Relaxed crystal structures

Fe3Co4In (P4/mmm), relaxed in r2SCAN:
{"group": "P4/mmm", "cell": {"a": 4.083, "c": 5.896}, "sites": [["Fe", "1a", 0, 0, 0], ["Fe", "1b", 0, 0, 0.5], ["Fe", "1c", 0.5, 0.5, 0], ["Co", "4i", 0, 0.5, 0.2305], ["In", "1d", 0.5, 0.5, 0.5]]}

Fe3Rh4Al (P4/mmm), relaxed in r2SCAN:
{"group": "P4/mmm", "cell": {"a": 4.219, "c": 5.99}, "sites": [["Fe", "1a", 0, 0, 0], ["Fe", "1b", 0, 0, 0.5], ["Fe", "1c", 0.5, 0.5, 0], ["Rh", "4i", 0, 0.5, 0.2517], ["Al", "1d", 0.5, 0.5, 0.5]]}

Fe3Rh4Ga (P4/mmm), relaxed in r2SCAN:
{"group": "P4/mmm", "cell": {"a": 4.231, "c": 5.983}, "sites": [["Fe", "1a", 0, 0, 0], ["Fe", "1b", 0, 0, 0.5], ["Fe", "1c", 0.5, 0.5, 0], ["Rh", "4i", 0, 0.5, 0.2502], ["Ga", "1d", 0.5, 0.5, 0.5]]}
